Relaxed surfaces of Tl2HfSeS2 (P21/m)

Miller indices refer to the conventional cell with roughly a = 8.1 Å, b = 3.8 Å, c = 10.9 Å, beta = 99.1°. A slab's termination, or an adsorbate's site, needn't be the most stable one. Unless it was free, the lattice is the bulk crystal's, which may come from another functional.

A (001) slab (4 Hf, 8 S, 4 Se and 8 Tl atoms), relaxed in r2SCAN+rVV10:
24
Lattice="3.7582 0 0 0 7.9543 0 0 0 35.8569" pbc="T T F"
Tl 2.819 2.867 7.671
Se 0.94 1.491 9.491
S 2.819 4.778 9.855
Hf 0.94 3.579 11.067
Tl 2.819 7.622 11.093
S 2.819 2.536 12.533
S 0.94 5.421 12.917
Tl 0.94 0.291 14.315
Hf 2.819 4.373 14.381
S 0.94 3.185 15.596
Se 2.819 6.463 15.956
Tl 2.819 1.296 17.905
Tl 0.94 5.137 17.952
Se 0.94 7.924 19.901
S 2.819 3.248 20.261
Hf 0.94 2.059 21.476
Tl 2.819 6.142 21.542
S 2.819 1.011 22.94
S 0.94 3.897 23.324
Hf 2.819 2.854 24.789
Tl 0.94 6.765 24.763
S 0.94 1.655 26.002
Se 2.819 4.942 26.366
Tl 0.94 3.566 28.186

A (10-3) slab (8 Hf, 16 S, 8 Se and 16 Tl atoms), relaxed in r2SCAN+rVV10:
48
Lattice="3.7582 0 0 0 24.6436 0 0 0 33.5761" pbc="T T F"
Tl 0.94 3.51 7.707
S 0.94 6.127 8.906
Se 2.819 2.993 9.945
Hf 2.819 5.556 10.442
Tl 0.94 20.962 11.013
S 2.819 8.025 11.381
Tl 2.819 10.94 11.522
Tl 0.94 2.051 12.144
S 0.94 23.606 12.215
S 0.94 5.239 12.272
Hf 0.94 7.656 13.122
Se 2.819 20.47 13.24
Se 0.94 10.239 13.693
Hf 2.819 23.017 13.809
Tl 0.94 13.642 14.216
S 2.819 0.812 14.756
Tl 2.819 3.967 14.786
S 2.819 7.128 14.756
S 0.94 16.371 15.464
Tl 0.94 19.451 15.455
S 0.94 22.665 15.58
Tl 2.819 9.888 16.084
Hf 0.94 0.434 16.52
Se 2.819 13.231 16.475
Se 0.94 3.011 17.101
Hf 2.819 15.808 17.056
Tl 0.94 6.354 17.492
S 2.819 18.22 17.996
Tl 2.819 21.434 18.122
S 2.819 24.514 18.112
S 0.94 9.113 18.82
Tl 0.94 12.275 18.791
S 0.94 15.43 18.82
Tl 2.819 2.599 19.361
Hf 0.94 17.868 19.767
Se 2.819 6.002 19.883
Se 0.94 20.415 20.336
Hf 2.819 8.585 20.454
S 2.819 11.003 21.305
Tl 2.819 14.19 21.432
S 2.819 17.279 21.361
Tl 0.94 5.301 22.055
S 0.94 8.216 22.195
Tl 2.819 19.923 22.563
Hf 0.94 10.685 23.134
Se 0.94 13.249 23.631
S 2.819 10.115 24.67
Tl 2.819 12.731 25.869

A (10-2) slab (6 Hf, 12 S, 6 Se and 12 Tl atoms), relaxed in r2SCAN+rVV10:
36
Lattice="3.7582 0 0 0 17.7527 0 0 0 31.4415" pbc="T T F"
Tl 0.94 4.315 7.686
S 0.94 7.114 8.365
Se 2.819 4.234 9.983
Hf 2.819 6.849 9.982
Tl 2.819 12.34 10.026
S 2.819 9.446 10.438
S 0.94 6.877 11.837
Hf 0.94 9.406 12.22
Tl 0.94 15.506 12.159
Tl 0.94 3.704 12.306
Se 0.94 12.058 12.288
S 0.94 0.677 12.886
S 2.819 9.204 13.924
Hf 2.819 0.416 14.548
Tl 2.819 6.081 14.549
Se 2.819 15.526 14.453
Tl 2.819 12.162 14.696
S 2.819 2.943 15.084
S 0.94 0.331 16.357
Tl 0.94 8.864 16.745
Hf 0.94 2.858 16.893
Tl 0.94 14.945 16.892
Se 0.94 5.501 16.989
S 0.94 11.822 17.518
S 2.819 2.597 18.556
Tl 2.819 17.323 19.136
Se 2.819 8.969 19.153
Hf 2.819 11.621 19.222
Tl 2.819 5.521 19.282
S 2.819 14.15 19.605
S 0.94 11.581 21.003
Tl 0.94 8.687 21.415
Hf 0.94 14.177 21.46
Se 0.94 16.793 21.459
S 2.819 13.913 23.077
Tl 2.819 16.711 23.756

A (100) slab (4 Hf, 8 S, 4 Se and 8 Tl atoms), relaxed in r2SCAN+rVV10:
24
Lattice="3.7582 0 0 0 10.5111 0 0 0 31.767" pbc="T T F"
Tl 2.819 1.548 7.743
Se 0.94 3.429 9.013
Tl 2.819 5.601 10.155
S 2.819 0.554 10.472
Hf 0.94 2.147 11.3
S 0.94 8.113 11.576
S 2.819 3.541 12.304
Hf 2.819 9.469 12.551
S 0.94 0.585 13.373
Tl 0.94 6.11 13.874
Se 2.819 8.266 14.874
Tl 2.819 2.674 15.381
Tl 0.94 10.14 16.386
Se 0.94 4.548 16.893
Tl 2.819 6.704 17.893
S 2.819 1.718 18.394
Hf 0.94 3.345 19.216
S 0.94 9.273 19.463
S 2.819 4.701 20.191
Hf 2.819 0.156 20.467
S 0.94 1.749 21.295
Tl 0.94 7.213 21.612
Se 2.819 9.385 22.754
Tl 0.94 0.755 24.024

A (10-1) slab (4 Hf, 8 S, 4 Se and 8 Tl atoms), relaxed in r2SCAN+rVV10:
24
Lattice="3.7582 0 0 0 12.2291 0 0 0 27.3366" pbc="T T F"
Tl 2.819 1.409 7.717
S 0.94 8.141 8.117
Tl 0.94 5.222 8.532
S 2.819 11.088 9.178
Hf 2.819 8.526 9.695
Se 0.94 1.969 9.924
Se 2.819 6.064 10.68
Hf 0.94 11.72 10.851
S 0.94 9.216 11.422
Tl 2.819 3 12.105
S 2.819 12.169 12.505
Tl 0.94 6.537 13.093
Tl 2.819 9.553 14.244
S 0.94 3.921 14.831
Tl 0.94 0.861 15.231
S 2.819 6.874 15.914
Hf 2.819 4.37 16.486
Se 0.94 10.026 16.657
Se 2.819 1.892 17.412
Hf 0.94 7.564 17.642
S 0.94 5.002 18.159
Tl 2.819 10.868 18.805
S 2.819 7.949 19.22
Tl 0.94 2.452 19.619

A (20-1) slab (6 Hf, 12 S, 6 Se and 12 Tl atoms), relaxed in r2SCAN+rVV10 with the first 18 atoms held:
36
Lattice="3.7582 0 0 0 21.3729 0 0 0 30.3048" pbc="T T F"
S 0.94 19.941 12.641
S 2.819 1.699 12.714
Se 2.819 16.743 12.956
Se 0.94 12.575 13.478
S 0.94 6.246 13.72
S 2.819 9.376 13.793
Tl 0.94 3.505 15.074
Hf 0.94 10.562 15.147
Tl 0.94 17.927 15.063
Hf 2.819 7.156 15.157
Tl 2.819 14.212 15.23
Tl 2.819 21.163 15.241
S 0.94 8.341 16.512
S 2.819 11.471 16.585
Se 2.819 5.142 16.826
Se 0.94 0.974 17.349
S 0.94 16.019 17.591
S 2.819 19.149 17.664
Tl 2.819 1.549 7.733
Se 0.94 2.812 9.623
S 0.94 17.87 9.852
S 2.819 20.989 9.909
Tl 0.94 15.26 11.177
Hf 2.819 18.744 11.23
Hf 0.94 0.767 11.273
Tl 2.819 4.419 11.466
Tl 2.819 11.306 11.588
Tl 0.94 6.411 18.717
Tl 0.94 13.298 18.839
Hf 2.819 16.95 19.031
Tl 2.819 2.457 19.128
Hf 0.94 20.346 19.075
S 0.94 18.101 20.396
S 2.819 21.22 20.453
Se 2.819 14.905 20.681
Tl 0.94 16.168 22.572
